Relaxed structures: SrMg3SnN4

In SrMg3SnN4, every Sr atom was replaced by Ca or Ba. Each began in the structure of SrMg3SnN4, and the atoms and the lattice relaxed within its symmetry.

CaMg3SnN4 (Cm), relaxed in PBEsol:
{"group": "Cm", "cell": {"a": 11.421, "b": 3.407, "c": 8.357, "beta": 130.48}, "sites": [["Ca", "2a", 0.017, 0, 0.013], ["Mg", "2a", 0.1187, 0.5, 0.4176], ["Mg", "2a", 0.1938, 0, 0.8158], ["Mg", "2a", 0.3332, 0.5, 0.1603], ["N", "2a", 0.0958, 0.5, 0.8552], ["N", "2a", 0.2111, 0, 0.5919], ["N", "2a", 0.2978, 0.5, 0.3714], ["N", "2a", 0.4158, 0, 0.1125], ["Sn", "2a", 0.3782, 0, 0.565]]}

BaMg3SnN4 (Cm), relaxed in PBEsol:
{"group": "Cm", "cell": {"a": 12.184, "b": 3.511, "c": 8.599, "beta": 134.6}, "sites": [["Ba", "2a", 0.0051, 0, 0.0039], ["Mg", "2a", 0.1309, 0.5, 0.4486], ["Mg", "2a", 0.1966, 0, 0.8127], ["Mg", "2a", 0.3243, 0.5, 0.1618], ["N", "2a", 0.103, 0.5, 0.8103], ["N", "2a", 0.251, 0, 0.6317], ["N", "2a", 0.2696, 0.5, 0.3451], ["N", "2a", 0.4087, 0, 0.1467], ["Sn", "2a", 0.3723, 0, 0.5418]]}
